Relaxed structures from a DFT study of these cases:
- an O vacancy with added Se near the interface of amorphous SiO2 on amorphous InGaZnO4 (model 2)
- an O vacancy near the interface of amorphous SiO2 on amorphous InGaZnO4 (model 2)

They can include metastable forms and reference structures, such as a clean host or a free molecule. Learned potentials proposed many of the starting structures, and made any amorphous part.

A periodic cell (Ga20In20O149SeSi35Zn20, charge +1, net moment 1 μB), relaxed in r2SCAN:
245
Lattice="11 0 0 0 11 0 0 0 26.7144" pbc="T T T"
O 4.77 3.174 0.012
In 0.011 9.025 0.025
In 8.478 5.877 0.142
O 3.513 9.046 0.107
Zn 9.053 1.159 0.232
O 7.034 1.507 0.213
Zn 10.759 3.513 0.591
O 7.241 4.025 0.605
O 6.698 6.949 0.728
O 6.794 9.516 0.899
Zn 5.916 0.215 0.966
O 9.761 10.527 0.975
Ga 2.554 10.501 1.073
Zn 2.684 7.556 1.22
O 9.727 7.766 1.23
Zn 2.379 2.521 1.705
O 3.967 6.227 1.689
O 4.242 0.032 1.756
O 9.595 2.416 1.81
O 1.454 9.158 1.801
O 1.066 4.064 1.988
O 1.643 0.822 2.141
O 9.134 5.329 2.109
In 8.494 9.212 2.222
Zn 10.734 6.576 2.34
Zn 10.593 0.692 2.421
In 7.921 3.434 2.574
In 5.736 6.648 2.57
O 1.502 6.826 2.945
O 3.513 3.283 3.004
In 2.834 5.217 3.153
O 6.631 1.978 3.327
O 7.488 7.629 3.432
Ga 4.585 10.225 3.407
O 8.962 10.776 3.516
O 6.773 5.069 3.631
Ga 1.664 8.582 3.622
In 0.06 3.567 3.727
O 3.566 8.72 3.692
O 6.379 10.153 3.739
Ga 8.52 5.989 3.824
Zn 4.849 2.353 3.975
Zn 1.951 0.814 4.226
O 0.187 1.612 4.231
O 3.891 0.585 4.446
Ga 7.389 0.631 4.374
O 9.172 4.082 4.377
O 4.435 6.222 4.437
O 10.077 6.787 4.409
O 0.949 9.993 4.615
O 1.554 4.622 5.032
Zn 10.117 0.087 5.115
Zn 6.904 8.66 5.091
Ga 5.761 5.138 5.299
Ga 3.735 7.67 5.471
O 1.824 7.762 5.549
O 8.649 1.34 5.581
O 4.629 3.601 5.579
Ga 2.796 3.578 6.04
In 0.287 6.317 6.043
O 5.039 8.969 5.959
O 6.663 6.758 6.12
O 8.316 9.569 6.085
O 6.194 0.921 6.174
O 2.393 1.764 6.211
In 9.032 3.244 6.346
In 4.328 0.001 6.442
O 7.077 4.258 6.383
Ga 1.111 9.472 6.455
O 0 10.967 6.916
O 9.552 5.347 7.047
Zn 6.127 2.686 7.077
O 3.992 6.667 7.119
Zn 7.892 0.402 7.219
Ga 0.91 1.501 7.333
O 10.9 3.026 7.294
Ga 7.746 5.824 7.303
O 2.707 9.852 7.264
Zn 5.589 7.749 7.504
O 10.907 8.333 7.476
Ga 9.109 8.868 7.538
O 2.81 4.05 7.809
O 8.06 2.266 8.054
O 1.074 6.104 8.14
Ga 2.93 5.844 8.336
O 8.265 7.452 8.379
O 4.427 0.568 8.503
Zn 10.908 4.545 8.489
O 8.451 10.174 8.749
Zn 3.41 2.437 8.763
O 5.426 3.064 8.819
O 1.691 1.499 9.009
O 7.013 5.44 9.045
O 5.454 8.785 9.042
Ga 0.647 7.8 9.247
In 3.524 9.684 9.167
O 2.567 7.726 9.633
Ga 8.612 2.686 9.739
Ga 5.589 4.587 9.838
Ga 8.639 6.206 9.818
O 9.43 4.419 9.903
O 3.843 5.436 9.99
Zn 9.935 10.63 9.968
O 0.526 9.537 10.101
In 5.465 1.235 10.165
O 10.013 1.564 10.169
In 7.168 9.015 10.157
O 10.389 6.892 10.271
Ga 0.736 2.131 10.427
O 1.113 3.962 10.677
O 3.925 2.652 10.786
O 7.335 2.001 10.908
O 3.489 10.598 11.033
Ga 3.425 7.149 11.249
O 7.856 7.202 11.205
Ga 2.883 4.193 11.274
O 6.16 10.541 11.307
Zn 10.79 5.209 11.451
O 8.805 9.838 11.482
O 5.848 4.655 11.683
O 5.137 7.699 11.792
In 1.55 10.238 11.829
O 1.155 1.289 11.956
O 2.575 5.838 12.281
In 7.714 0.527 12.39
In 9.48 8.093 12.444
Zn 5.123 3.051 12.475
O 2.652 8.478 12.469
In 4.574 9.602 12.551
In 6.54 6.353 12.704
O 10.674 6.45 12.928
O 3.239 3.48 13.026
Se 8.78 4.497 13.191
O 6.066 1.707 13.38
Zn 1.309 7.337 13.389
O 0.177 9.183 13.401
In 1.77 2.063 13.806
O 7.966 7.511 13.915
O 1.944 10.968 14.017
O 8.316 10.987 14.215
O 10.882 2.621 14.348
In 3.183 5.17 14.286
O 5.292 10.371 14.266
O 5.106 6.188 14.359
Si 5.443 0.907 14.673
Si 0.797 10.05 14.682
O 3.971 1.589 15.007
Si 9.806 3.505 15.073
O 1.998 6.653 15.153
O 2.386 3.593 15.432
O 10.665 10.906 15.406
Si 8.064 7.676 15.543
Si 9.09 10.566 15.541
O 3.968 8.264 15.649
O 8.518 2.768 15.729
Si 5.117 7.132 15.721
O 1.425 9.074 15.787
O 8.945 8.978 15.851
O 6.306 1.242 15.992
O 6.524 7.801 16.036
O 10.418 4.587 16.116
Si 2.45 7.897 16.126
Si 3.467 2.638 16.155
O 8.69 6.444 16.372
O 4.756 3.507 16.582
Si 7.698 1.706 16.665
O 8.587 0.378 16.849
O 4.59 6.105 16.853
Si 9.688 5.514 17.244
O 2.679 1.828 17.267
Si 4.95 4.735 17.614
O 2.423 7.681 17.706
O 7.417 2.377 18.102
O 6.463 4.834 18.095
O 10.655 6.403 18.186
O 8.969 4.514 18.288
O 0.542 0.776 18.368
Si 1.845 1.737 18.633
Si 7.581 3.853 18.737
O 3.924 4.489 18.817
O 1.347 3.171 19.191
Si 2.605 7.894 19.296
O 9.849 9.72 19.323
Si 10.784 0.033 19.597
O 2.883 1.044 19.664
O 3.089 9.383 19.679
Si 10.898 6.582 19.799
O 3.712 6.881 19.864
O 1.204 7.508 19.988
Si 3.845 5.321 20.216
O 7.404 3.8 20.327
O 9.85 1.117 20.378
O 0.095 5.112 20.475
O 9.708 7.408 20.538
Si 2.584 10.689 20.498
Si 1.217 3.944 20.617
O 0.982 10.582 20.609
Si 9.277 8.964 20.683
O 2.603 4.689 21.014
O 5.223 5.199 20.988
O 7.682 9.026 21.019
Si 6.489 4.385 21.529
O 0.949 2.803 21.736
Si 9.35 0.586 21.835
O 7.73 0.531 21.92
O 9.818 9.984 21.884
O 3.234 10.869 21.943
Si 7.187 10.011 22.241
O 5.894 3.117 22.33
O 5.592 9.892 22.298
O 7.313 5.433 22.396
O 10.009 1.521 22.97
Si 4.38 10.654 23.041
Si 0.451 2.248 23.166
O 9.641 5.01 23.422
O 8.806 7.422 23.387
Si 8.283 5.892 23.59
O 4.974 1.026 23.659
Si 5.352 2.589 23.73
O 7.793 9.74 23.728
O 1.375 1.202 24.017
O 3.978 3.337 24.231
O 0.497 3.477 24.2
O 0.977 5.994 24.279
O 3.75 9.808 24.254
Si 8.855 8.697 24.384
Si 10.808 4.89 24.502
O 6.508 2.901 24.831
O 3.277 7.266 24.836
O 10.299 9.208 24.819
O 7.618 5.669 25.014
Si 3.988 8.64 25.333
Si 2.077 6.34 25.411
O 5.59 8.408 25.418
Si 1.208 1.25 25.641
Si 3.476 3.499 25.754
O 8.162 8.234 25.804
O 2.738 4.919 25.962
O 10.277 4.912 26.055
O 10.798 1.831 26.188
O 1.523 10.788 26.248
O 2.399 2.32 26.262
Si 6.396 2.966 26.445
Si 6.726 8.293 26.532
O 1.316 7.144 26.593

A periodic cell (Ga20In20O149SeSi35Zn20, charge +1, net moment 1 μB), relaxed in r2SCAN:
245
Lattice="11 0 0 0 11 0 0 0 26.7144" pbc="T T T"
O 4.761 3.172 0.024
In 0.012 9.023 0.026
In 8.476 5.882 0.147
O 3.513 9.049 0.1
Zn 9.046 1.161 0.234
O 7.029 1.51 0.224
Zn 10.755 3.514 0.591
O 7.231 4.03 0.609
O 6.689 6.951 0.729
O 6.788 9.52 0.9
Zn 5.912 0.221 0.985
O 9.759 10.527 0.972
Ga 2.552 10.502 1.072
Zn 2.686 7.558 1.214
O 9.724 7.765 1.23
Zn 2.371 2.519 1.716
O 3.96 6.222 1.686
O 4.234 0.034 1.765
O 9.588 2.422 1.812
O 1.454 9.156 1.794
O 1.056 4.063 1.993
O 1.636 0.819 2.142
O 9.124 5.332 2.114
In 8.489 9.213 2.215
Zn 10.725 6.576 2.348
Zn 10.589 0.695 2.416
In 7.91 3.44 2.575
In 5.726 6.648 2.572
O 1.494 6.826 2.943
O 3.492 3.277 3.029
In 2.822 5.217 3.147
O 6.615 1.984 3.318
O 7.479 7.636 3.425
Ga 4.573 10.231 3.419
O 8.945 10.79 3.501
O 6.764 5.072 3.64
Ga 1.661 8.581 3.613
In 0.041 3.565 3.728
O 3.563 8.716 3.684
O 6.368 10.167 3.748
Ga 8.508 5.997 3.828
Zn 4.843 2.355 3.995
Zn 1.94 0.815 4.228
O 0.171 1.609 4.229
Ga 7.379 0.646 4.368
O 9.155 4.091 4.384
O 4.426 6.219 4.432
O 10.065 6.793 4.415
O 3.88 0.588 4.461
O 0.945 9.992 4.599
O 1.532 4.63 5.027
Zn 10.087 0.079 5.098
Zn 6.894 8.668 5.086
Ga 5.745 5.133 5.307
Ga 3.73 7.673 5.46
O 1.821 7.763 5.547
O 8.633 1.357 5.578
O 4.615 3.6 5.588
Ga 2.776 3.577 6.013
O 5.026 8.978 5.954
In 0.277 6.317 6.05
O 6.656 6.773 6.099
O 8.31 9.588 6.063
O 6.176 0.961 6.192
O 2.351 1.771 6.203
In 9.003 3.263 6.353
O 7.046 4.267 6.42
Ga 1.113 9.473 6.435
In 4.333 0.017 6.461
O 10.957 10.943 6.887
O 9.543 5.36 7.062
O 3.992 6.657 7.104
Zn 7.863 0.421 7.212
Zn 6.118 2.694 7.186
Ga 0.847 1.49 7.301
O 10.877 3.041 7.284
Ga 7.743 5.858 7.286
O 2.696 9.882 7.255
Zn 5.572 7.753 7.496
O 10.911 8.332 7.46
Ga 9.124 8.908 7.513
O 2.822 4.041 7.785
O 8.05 2.274 8.07
O 1.079 6.103 8.15
Ga 2.936 5.826 8.318
O 8.273 7.5 8.358
O 4.431 0.628 8.527
Zn 10.925 4.527 8.524
Zn 3.318 2.387 8.686
O 8.449 10.209 8.726
O 1.603 1.402 8.972
O 5.512 3.071 8.975
O 6.976 5.54 9.019
O 5.429 8.825 9.009
Ga 0.641 7.815 9.225
In 3.513 9.754 9.162
O 2.551 7.791 9.605
Ga 8.598 2.708 9.745
Ga 5.593 4.666 9.845
Ga 8.622 6.248 9.793
O 9.372 4.458 9.915
Zn 9.927 10.681 9.938
O 3.867 5.487 9.977
O 10.001 1.599 10.145
In 7.142 9.082 10.099
O 0.469 9.534 10.101
O 10.376 6.921 10.269
In 5.264 1.365 10.37
Ga 0.757 2.126 10.413
O 3.606 2.607 10.62
O 1.084 3.985 10.565
O 3.437 10.67 11.037
O 7.376 2.106 11.057
Ga 3.392 7.185 11.197
O 7.841 7.258 11.179
Ga 2.875 4.162 11.269
O 6.117 10.617 11.274
Zn 10.844 5.236 11.4
O 8.782 9.835 11.455
O 5.94 4.762 11.689
O 5.09 7.818 11.725
In 1.484 10.242 11.816
O 1.018 1.265 11.972
O 2.584 5.867 12.227
In 7.694 0.405 12.435
In 9.511 8.083 12.387
O 2.626 8.506 12.442
Zn 6.864 3.357 12.574
In 6.455 6.545 12.644
In 4.488 9.674 12.555
O 10.698 6.45 12.898
O 3.034 3.472 12.983
Se 9.083 4.258 13.225
O 6.209 1.778 13.413
Zn 1.338 7.316 13.386
O 0.166 9.17 13.403
In 1.822 2.019 13.776
O 8.026 7.352 13.89
O 1.959 10.929 14.003
In 3.22 5.111 14.215
O 5.361 10.455 14.182
O 8.373 10.876 14.235
O 5.128 6.188 14.309
O 10.99 2.406 14.597
Si 5.496 0.981 14.655
Si 0.818 10.013 14.689
O 4.009 1.614 14.984
O 2.068 6.625 15.111
Si 9.927 3.349 15.242
O 2.475 3.656 15.501
Si 8.111 7.556 15.523
O 10.689 10.806 15.482
Si 9.117 10.454 15.576
Si 5.157 7.083 15.702
O 4.029 8.235 15.66
O 8.584 2.679 15.839
O 8.996 8.851 15.836
O 1.486 9.03 15.763
O 6.337 1.214 16.009
O 6.575 7.741 15.996
Si 2.502 7.851 16.108
Si 3.506 2.634 16.169
O 10.498 4.504 16.212
O 8.704 6.308 16.354
Si 7.721 1.609 16.733
O 4.834 3.405 16.66
O 4.666 6.028 16.814
O 8.568 0.248 16.882
O 2.676 1.79 17.235
Si 9.707 5.441 17.291
Si 4.995 4.68 17.629
O 2.465 7.621 17.689
O 6.498 4.767 18.144
O 7.447 2.287 18.169
O 10.627 6.391 18.212
O 8.998 4.434 18.33
O 0.542 0.768 18.363
Si 1.855 1.723 18.61
Si 7.608 3.775 18.785
O 3.929 4.498 18.806
O 1.368 3.158 19.183
Si 2.626 7.875 19.278
O 9.859 9.705 19.331
Si 10.794 0.021 19.596
O 2.894 1.031 19.642
O 3.096 9.374 19.64
Si 10.912 6.573 19.817
O 3.73 6.88 19.882
O 1.22 7.501 19.965
Si 3.865 5.314 20.212
O 9.861 1.108 20.375
O 7.435 3.745 20.375
O 0.123 5.101 20.483
Si 2.598 10.675 20.473
Si 1.243 3.928 20.612
O 9.736 7.403 20.572
O 0.997 10.568 20.598
Si 9.294 8.957 20.698
O 2.628 4.673 21.013
O 5.253 5.18 20.962
O 7.699 9.018 21.029
Si 6.497 4.362 21.544
O 0.97 2.789 21.733
Si 9.36 0.585 21.834
O 7.739 0.527 21.917
O 9.834 9.986 21.892
O 3.251 10.85 21.919
Si 7.198 10.008 22.245
O 5.872 3.109 22.342
O 5.604 9.886 22.3
O 7.308 5.42 22.41
O 10.015 1.527 22.965
Si 4.382 10.642 23.033
Si 0.46 2.247 23.164
O 9.64 5.011 23.424
O 8.794 7.419 23.392
Si 8.28 5.888 23.598
O 4.962 1.015 23.663
Si 5.336 2.577 23.742
O 7.803 9.746 23.734
O 1.377 1.201 24.021
O 3.964 3.325 24.242
O 0.5 3.478 24.194
O 3.741 9.791 24.237
O 0.978 5.994 24.279
Si 8.855 8.694 24.389
Si 10.809 4.889 24.502
O 6.494 2.893 24.84
O 3.281 7.256 24.842
O 10.302 9.196 24.821
O 7.618 5.664 25.022
Si 3.987 8.637 25.328
Si 2.075 6.337 25.413
O 5.59 8.412 25.414
Si 1.202 1.249 25.644
Si 3.466 3.495 25.765
O 8.159 8.235 25.809
O 2.729 4.915 25.969
O 10.276 4.912 26.055
O 10.79 1.831 26.187
O 1.517 10.787 26.25
O 2.39 2.317 26.273
Si 6.387 2.966 26.454
Si 6.72 8.296 26.534
O 1.314 7.144 26.592

A periodic cell (Ga20In20O149SeSi35Zn20, charge +2), relaxed in r2SCAN:
245
Lattice="11 0 0 0 11 0 0 0 26.7144" pbc="T T T"
O 4.742 3.184 0.006
In 8.368 5.751 0.045
In 0.005 9.045 0.083
Zn 9.014 1.186 0.226
O 6.983 1.457 0.194
O 3.544 9.046 0.185
Zn 10.734 3.53 0.591
O 7.226 3.954 0.56
O 6.7 6.891 0.744
Zn 5.881 0.145 0.942
O 6.809 9.476 0.9
O 9.74 10.585 1.034
Ga 2.56 10.518 1.115
Zn 2.662 7.571 1.252
O 9.751 7.879 1.352
Zn 2.345 2.54 1.701
O 3.939 6.221 1.682
O 4.233 0.064 1.806
O 9.557 2.434 1.806
O 1.444 9.19 1.827
O 1.028 4.078 2
O 9.082 5.354 2.072
O 1.627 0.841 2.202
Zn 10.702 6.564 2.333
In 8.457 9.237 2.288
Zn 10.554 0.738 2.459
In 7.888 3.444 2.579
In 5.706 6.642 2.573
O 1.478 6.843 2.93
O 3.454 3.277 3.035
In 2.805 5.229 3.158
O 6.606 2.021 3.393
O 7.449 7.637 3.445
Ga 4.576 10.242 3.457
O 8.961 10.852 3.535
O 6.75 5.068 3.625
Ga 1.615 8.596 3.64
O 3.529 8.742 3.692
O 6.388 10.189 3.742
In 0.038 3.601 3.754
Ga 8.489 6 3.81
Zn 4.807 2.367 4.005
O 0.127 1.62 4.224
Zn 1.925 0.857 4.293
Ga 7.341 0.68 4.446
O 9.141 4.079 4.392
O 4.417 6.224 4.408
O 10.054 6.75 4.425
O 3.876 0.592 4.511
O 0.894 10.019 4.627
O 1.512 4.654 5.045
Zn 6.893 8.659 5.101
Zn 10.066 0.029 5.162
Ga 5.732 5.13 5.3
Ga 3.706 7.687 5.428
O 1.786 7.777 5.531
O 4.584 3.612 5.6
O 8.656 1.33 5.656
O 5.034 8.983 5.919
O 8.367 9.552 6.017
Ga 2.753 3.615 6.05
In 0.238 6.328 6.103
O 6.632 6.737 6.11
O 6.208 0.942 6.215
O 2.274 1.817 6.162
In 9.024 3.279 6.389
O 7.042 4.237 6.385
Ga 1.096 9.473 6.461
In 4.359 10.994 6.504
O 10.971 10.972 6.921
O 3.951 6.669 7.035
O 9.536 5.341 7.139
Zn 6.112 2.702 7.202
O 2.697 9.874 7.247
Zn 7.878 0.428 7.298
Ga 7.72 5.818 7.306
Ga 0.855 1.517 7.356
O 10.85 3.046 7.416
O 10.876 8.316 7.431
Zn 5.539 7.737 7.468
Ga 9.064 8.836 7.522
O 2.78 4.074 7.821
O 7.999 2.312 8.098
O 1.061 6.101 8.187
Ga 2.941 5.887 8.323
O 8.179 7.447 8.359
O 4.407 0.622 8.553
Zn 10.973 4.524 8.686
O 8.407 10.154 8.713
Zn 3.357 2.485 8.79
O 1.674 1.45 9.002
O 5.385 3.051 8.952
O 7.141 5.283 9.039
O 5.412 8.822 8.961
Ga 0.644 7.816 9.223
In 3.499 9.729 9.173
O 2.555 7.779 9.592
Ga 8.595 2.718 9.774
Ga 5.593 4.652 9.838
O 4.013 5.649 9.847
Ga 8.692 6.168 9.813
Zn 9.897 10.589 9.938
O 0.55 9.587 9.989
O 9.964 1.528 10.068
In 7.093 8.952 10.134
O 9.461 4.393 10.17
O 10.304 7.076 10.234
In 5.22 1.286 10.435
Ga 0.701 2.028 10.427
O 3.663 2.643 10.765
O 1.057 3.843 10.783
O 7.354 2.111 11.048
Ga 3.541 7.107 11.128
O 7.827 7.145 11.14
O 3.489 10.65 11.062
O 6.124 10.555 11.251
O 8.787 9.727 11.421
Ga 2.795 4.007 11.56
O 5.871 4.726 11.667
O 5.198 7.861 11.691
In 1.543 10.121 11.759
O 0.85 1.094 11.967
Zn 10.685 4.642 11.983
In 9.625 7.924 12.236
In 7.703 0.358 12.327
O 2.858 5.752 12.255
O 2.705 8.374 12.386
Zn 6.749 3.279 12.563
In 6.478 6.492 12.633
In 4.492 9.647 12.649
O 10.759 6.294 12.877
O 6.027 1.669 13.276
O 2.811 3.387 13.308
Zn 1.417 7.129 13.285
O 0.262 9.065 13.296
O 10.633 3.342 13.681
In 1.349 1.901 13.787
O 8.109 7.372 13.766
O 2.137 10.794 13.864
O 8.547 0.227 14.094
Se 7.698 4.524 14.349
In 3.394 5.074 14.304
O 5.127 6.349 14.319
O 5.474 10.409 14.253
Si 0.959 9.914 14.544
Si 5.56 0.967 14.687
Si 9.758 3.689 14.99
O 2.164 6.544 15.117
O 4.121 1.518 15.203
O 10.899 10.976 15.153
Si 9.319 10.583 15.316
Si 8.19 7.755 15.357
O 9.222 8.978 15.405
O 1.703 2.587 15.647
Si 5.274 7.26 15.692
O 4.033 8.294 15.717
O 1.453 8.953 15.725
O 9.082 2.453 15.77
O 6.652 8.068 15.769
O 6.588 1.392 15.876
O 10.367 4.716 16.081
Si 2.52 7.814 16.098
Si 3.198 2.431 16.152
O 3.973 3.96 16.153
O 8.729 6.666 16.392
Si 8.012 1.547 16.625
O 8.743 0.119 16.726
O 5.113 6.205 16.901
Si 9.586 5.591 17.23
Si 4.761 4.724 17.419
O 3.139 1.931 17.664
O 2.476 7.55 17.672
O 6.084 3.946 17.822
O 7.856 2.14 18.107
O 8.585 4.665 18.078
O 10.577 6.317 18.262
O 0.724 0.797 18.438
Si 7.474 3.627 18.598
O 3.738 4.771 18.639
Si 2.008 1.775 18.808
Si 2.602 7.93 19.244
O 1.405 3.202 19.27
O 9.879 9.767 19.332
O 3.026 9.463 19.508
Si 10.854 0.057 19.612
Si 10.9 6.595 19.838
O 1.193 7.549 19.916
O 2.897 1.093 19.978
O 3.721 7.024 19.952
Si 3.861 5.436 20.123
O 7.348 3.695 20.194
O 9.922 1.145 20.397
O 0.158 5.157 20.558
O 9.734 7.449 20.578
Si 2.572 10.621 20.558
Si 1.299 4.003 20.677
O 5.32 5.231 20.709
Si 9.31 9.009 20.695
O 0.975 10.526 20.663
O 2.706 4.746 21.009
O 7.715 9.069 21.038
Si 6.506 4.4 21.388
O 1.041 2.88 21.815
Si 9.4 0.62 21.85
O 9.838 10.013 21.916
O 7.779 0.562 21.977
O 3.194 10.518 22.016
O 7.397 5.434 22.218
O 5.827 3.259 22.299
Si 7.242 10.034 22.283
O 5.651 9.9 22.371
O 10.057 1.565 22.98
Si 4.393 10.624 23.064
Si 0.494 2.287 23.203
O 9.645 4.978 23.406
O 8.829 7.393 23.391
O 4.854 1.113 23.466
Si 8.277 5.86 23.5
Si 5.281 2.644 23.661
O 7.83 9.722 23.776
O 1.399 1.222 24.056
O 3.93 3.386 24.231
O 0.517 3.496 24.268
O 0.943 6.033 24.303
Si 8.871 8.652 24.407
O 3.868 9.916 24.412
Si 10.796 4.905 24.506
O 6.44 2.833 24.793
O 7.538 5.601 24.888
O 3.226 7.342 24.855
O 10.299 9.187 24.878
Si 2.048 6.384 25.427
Si 4.008 8.659 25.396
O 5.593 8.333 25.46
Si 1.203 1.269 25.672
Si 3.446 3.539 25.757
O 8.182 8.126 25.82
O 2.721 4.965 25.974
O 10.23 4.926 26.054
O 10.781 1.832 26.215
O 2.371 2.362 26.3
O 1.526 10.814 26.3
Si 6.346 2.91 26.405
O 1.289 7.167 26.627
Si 6.747 8.236 26.55

A periodic cell (Ga20In20O149SeSi35Zn20, charge +2), relaxed in r2SCAN:
245
Lattice="11 0 0 0 11 0 0 0 26.7144" pbc="T T T"
O 4.754 3.175 0.044
In 0.017 9.024 0.048
In 8.461 5.858 0.135
O 3.518 9.047 0.122
Zn 9.041 1.175 0.236
O 7.026 1.508 0.248
Zn 10.759 3.519 0.589
O 7.229 4.023 0.619
O 6.692 6.939 0.741
O 6.788 9.509 0.908
Zn 5.899 0.198 0.951
O 9.754 10.547 1.011
Ga 2.561 10.497 1.088
Zn 2.685 7.555 1.224
O 9.729 7.796 1.265
Zn 2.368 2.514 1.706
O 3.955 6.21 1.69
O 4.238 0.042 1.781
O 9.598 2.428 1.831
O 1.456 9.162 1.814
O 1.062 4.059 1.994
O 9.128 5.338 2.113
O 1.638 0.815 2.185
In 8.47 9.21 2.24
Zn 10.579 0.699 2.441
Zn 10.725 6.583 2.351
In 7.91 3.439 2.58
In 5.724 6.634 2.573
O 1.496 6.83 2.946
O 3.454 3.249 3.067
In 2.813 5.209 3.145
O 6.626 1.995 3.363
O 7.475 7.63 3.437
Ga 4.589 10.223 3.425
O 8.967 10.805 3.517
O 6.768 5.066 3.643
Ga 1.663 8.583 3.63
In 0.037 3.564 3.722
O 3.569 8.715 3.694
Ga 8.51 5.995 3.829
O 6.389 10.162 3.755
Zn 4.839 2.345 3.994
O 0.158 1.597 4.23
Zn 1.95 0.837 4.266
Ga 7.368 0.649 4.404
O 9.156 4.079 4.388
O 4.425 6.202 4.433
O 10.067 6.786 4.42
O 3.893 0.57 4.486
O 0.935 9.996 4.621
O 1.525 4.631 5.024
Zn 10.094 0.033 5.127
Zn 6.909 8.647 5.101
Ga 5.75 5.125 5.309
Ga 3.737 7.658 5.46
O 1.827 7.765 5.549
O 8.663 1.325 5.613
O 4.623 3.582 5.599
Ga 2.776 3.583 6.002
O 5.046 8.957 5.955
In 0.277 6.315 6.057
O 6.658 6.756 6.108
O 8.348 9.568 6.052
O 6.211 0.937 6.192
O 2.312 1.782 6.16
In 9.008 3.266 6.36
O 7.051 4.251 6.418
Ga 1.124 9.463 6.456
In 4.373 10.97 6.474
O 10.971 10.943 6.904
O 9.541 5.354 7.066
O 3.997 6.644 7.1
Zn 7.883 0.404 7.247
Zn 6.108 2.686 7.168
Ga 0.85 1.499 7.314
O 10.858 3.032 7.317
Ga 7.742 5.842 7.299
O 2.711 9.877 7.263
Zn 5.574 7.731 7.512
O 10.917 8.324 7.468
Ga 9.125 8.879 7.524
O 2.825 4.029 7.776
O 8.005 2.271 8.076
O 1.087 6.093 8.137
Ga 2.938 5.819 8.316
O 8.261 7.481 8.37
O 4.448 0.617 8.525
Zn 10.922 4.537 8.543
Zn 3.361 2.394 8.689
O 8.454 10.186 8.729
O 1.645 1.436 8.968
O 5.469 3.059 8.95
O 6.98 5.504 9.029
O 5.438 8.827 9.006
Ga 0.651 7.798 9.24
In 3.513 9.737 9.178
O 2.567 7.77 9.607
Ga 8.597 2.69 9.754
Ga 8.627 6.227 9.809
O 9.37 4.43 9.917
Ga 5.587 4.649 9.86
O 3.861 5.471 9.971
Zn 9.939 10.648 9.95
O 10.009 1.576 10.102
In 7.148 9.044 10.12
O 0.507 9.531 10.09
O 10.386 6.882 10.251
In 5.278 1.301 10.391
Ga 0.747 2.129 10.402
O 3.682 2.643 10.62
O 1.083 3.984 10.577
O 7.359 2.072 11.039
O 3.477 10.676 11.045
Ga 3.416 7.173 11.203
O 7.858 7.237 11.195
Ga 2.869 4.18 11.274
O 6.139 10.571 11.294
Zn 10.806 5.205 11.44
O 8.799 9.822 11.452
O 5.923 4.736 11.692
O 5.117 7.786 11.733
In 1.506 10.245 11.823
O 1.046 1.268 11.947
O 2.613 5.859 12.242
In 9.51 8.09 12.434
O 2.645 8.504 12.433
In 7.706 0.383 12.452
Zn 6.849 3.323 12.582
In 4.511 9.641 12.574
In 6.487 6.501 12.673
O 10.739 6.476 12.892
O 3.057 3.44 12.961
Se 8.973 4.346 13.235
O 6.195 1.737 13.4
Zn 1.369 7.319 13.4
O 0.177 9.187 13.388
In 1.788 2.031 13.783
O 8.03 7.393 13.909
O 1.958 10.942 13.998
In 3.245 5.082 14.221
O 5.375 10.423 14.199
O 8.39 10.84 14.239
O 5.143 6.17 14.326
O 10.919 2.446 14.497
Si 5.494 0.954 14.664
Si 0.824 10.018 14.685
O 4.009 1.582 14.99
O 2.092 6.599 15.112
Si 9.872 3.379 15.194
O 2.437 3.589 15.443
Si 8.117 7.571 15.549
O 10.705 10.817 15.485
O 4.032 8.233 15.647
Si 9.133 10.455 15.593
Si 5.163 7.084 15.713
O 1.488 9.005 15.729
O 8.553 2.686 15.817
O 9.016 8.855 15.87
O 6.336 1.205 16.011
O 6.577 7.751 16.008
Si 2.511 7.84 16.104
Si 3.493 2.608 16.158
O 10.477 4.5 16.187
O 8.7 6.313 16.366
O 4.798 3.439 16.612
Si 7.718 1.613 16.732
O 4.66 6.045 16.833
O 8.581 0.263 16.883
O 2.674 1.795 17.249
Si 9.706 5.432 17.288
Si 4.986 4.68 17.624
O 2.458 7.631 17.684
O 6.494 4.751 18.123
O 7.444 2.281 18.169
O 10.634 6.372 18.211
O 8.997 4.425 18.325
O 0.539 0.764 18.373
Si 1.851 1.718 18.625
Si 7.605 3.771 18.781
O 3.932 4.478 18.807
O 1.362 3.152 19.194
Si 2.622 7.871 19.276
O 9.85 9.705 19.343
Si 10.79 0.017 19.606
O 3.094 9.367 19.647
O 2.891 1.024 19.654
Si 10.91 6.566 19.817
O 3.725 6.868 19.865
O 1.216 7.496 19.963
Si 3.862 5.307 20.208
O 9.861 1.102 20.393
O 7.429 3.749 20.371
O 0.12 5.098 20.494
Si 2.593 10.664 20.482
Si 1.24 3.927 20.621
O 9.732 7.396 20.571
O 0.992 10.558 20.607
Si 9.291 8.95 20.707
O 2.629 4.668 21.015
O 5.25 5.184 20.962
O 7.696 9.007 21.047
Si 6.5 4.375 21.54
O 0.971 2.792 21.749
O 7.741 0.518 21.943
Si 9.361 0.575 21.85
O 9.83 9.973 21.909
O 3.24 10.835 21.933
O 5.6 9.882 22.318
Si 7.195 9.999 22.258
O 5.884 3.13 22.359
O 7.317 5.443 22.393
O 10.021 1.513 22.984
Si 4.377 10.643 23.041
Si 0.462 2.241 23.174
O 9.635 4.99 23.43
O 8.833 7.411 23.418
Si 8.285 5.885 23.591
O 4.954 1.024 23.659
Si 5.335 2.583 23.744
O 7.79 9.725 23.753
O 1.382 1.198 24.039
O 0.501 3.469 24.216
O 3.964 3.332 24.256
O 0.968 5.995 24.292
O 3.747 9.807 24.265
Si 8.856 8.692 24.404
Si 10.806 4.882 24.505
O 6.488 2.882 24.856
O 3.27 7.263 24.859
O 10.289 9.23 24.857
O 7.604 5.658 25.01
Si 3.986 8.639 25.34
Si 2.066 6.339 25.424
O 5.587 8.402 25.43
Si 1.201 1.251 25.656
Si 3.464 3.502 25.775
O 8.166 8.214 25.826
O 2.721 4.918 25.985
O 10.269 4.911 26.061
O 10.788 1.827 26.209
O 2.387 2.32 26.295
O 1.513 10.794 26.284
Si 6.377 2.962 26.465
Si 6.723 8.281 26.54
O 1.306 7.146 26.608
